Relaxed surfaces of NiTe3 (P-3m1)

Miller indices refer to the conventional cell with roughly a = 3.9 Å, c = 22.2 Å. A slab's termination, or an adsorbate's site, needn't be the most stable one. Unless it was free, the lattice is the bulk crystal's, which may come from another functional.

A (0001) slab (6 Ni and 18 Te atoms), relaxed in r2SCAN+rVV10:
24
Lattice="3.9139 0 0 0 6.779 0 0 0 36.5148" pbc="T T F"
Te 0 0.159 7.627
Te 1.957 4.886 8.435
Te 0 2.601 9.206
Te 1.957 1.144 11.775
Te 0 4.517 11.798
Ni 0 0.03 13.057
Ni 1.957 3.394 13.059
Te 0 2.273 14.346
Te 1.957 5.678 14.313
Te 1.957 1.127 16.979
Te 0 4.505 16.976
Ni 1.957 3.392 18.262
Ni 0 6.777 18.253
Te 0 2.263 19.536
Te 1.957 5.663 19.538
Te 1.957 1.116 22.169
Te 0 4.49 22.202
Ni 1.957 3.36 23.458
Ni 0 6.774 23.456
Te 0 2.245 24.739
Te 1.957 5.652 24.717
Te 1.957 0.788 27.309
Te 0 5.282 28.08
Te 1.957 3.231 28.888

A (0001) slab (3 Ni and 9 Te atoms), relaxed in r2SCAN+rVV10 with the first 6 atoms held:
12
Lattice="3.9139 0 0 -1.9569 3.3895 0 0 0 33.8812" pbc="T T F"
Te 1.957 1.13 12.326
Ni 0 0 13.603
Te 0 2.26 14.881
Te 1.957 1.13 17.521
Ni 0 0 18.791
Te 0 2.26 20.077
Te 1.957 1.13 7.144
Ni 0 0 8.43
Te 0 2.26 9.696
Te 1.957 1.13 22.943
Te 0 0 24.912
Te 0 2.26 26.865
